Relaxed crystal structures

Ba2CuTeO6 (C2/m), relaxed in r2SCAN+rVV10:
{"group": "C2/m", "cell": {"a": 10.186, "b": 5.711, "c": 10.099, "beta": 108.02}, "sites": [["Ba", "4i", 0.1286, 0, 0.3758], ["Ba", "4i", 0.2844, 0, 0.8527], ["Cu", "4i", 0.4058, 0, 0.216], ["Te", "2a", 0, 0, 0], ["Te", "2d", 0, 0.5, 0.5], ["O", "4i", 0.1851, 0, 0.1232], ["O", "4i", 0.3641, 0, 0.5964], ["O", "8j", 0.0487, 0.2411, 0.8879], ["O", "8j", 0.1051, 0.2707, 0.6322]]}

Ba2Cu4O5Br2 (I4/m), relaxed in r2SCAN+rVV10:
{"group": "I4/m", "cell": {"a": 6.088, "c": 13.485}, "sites": [["Ba", "4e", 0, 0, 0.1448], ["Cu", "8h", 0.3995, 0.1982, 0], ["O", "8h", 0.105, 0.3012, 0], ["O", "2b", 0.5, 0.5, 0], ["Br", "4d", 0, 0.5, 0.25]]}

BaCu2O2Br (I4/m), relaxed in r2SCAN+rVV10:
{"group": "I4/m", "cell": {"a": 6.009, "c": 13.713}, "sites": [["Ba", "4e", 0, 0, 0.1415], ["Cu", "8h", 0.4175, 0.2052, 0], ["O", "8h", 0.1245, 0.2898, 0], ["Br", "4d", 0, 0.5, 0.25]]}

Ba2Cu5O6Br2 (Imm2), relaxed in r2SCAN+rVV10:
{"group": "Imm2", "cell": {"a": 5.469, "b": 13.075, "c": 8.155}, "sites": [["Ba", "4d", 0, 0.1483, 0], ["Cu", "2b", 0, 0.5, 0.5004], ["Cu", "2a", 0, 0, 0.333], ["Cu", "2a", 0, 0, 0.6662], ["Cu", "2b", 0, 0.5, 0.8321], ["Cu", "2b", 0, 0.5, 0.1649], ["O", "4c", 0.2498, 0, 0.1676], ["O", "4c", 0.254, 0, 0.8317], ["O", "4c", 0.2509, 0, 0.4981], ["Br", "4d", 0, 0.2405, 0.6241]]}

Ba2Cu3O4Br2 (C2/m), relaxed in r2SCAN+rVV10:
{"group": "C2/m", "cell": {"a": 10.732, "b": 5.461, "c": 9.032, "beta": 113.17}, "sites": [["Ba", "4i", 0.0843, 0, 0.2378], ["Cu", "2b", 0, 0.5, 0], ["Cu", "4i", 0.2477, 0, -0.0036], ["O", "8j", 0.1182, 0.2524, -0.0218], ["Br", "4i", 0.8, 0, 0.3635]]}
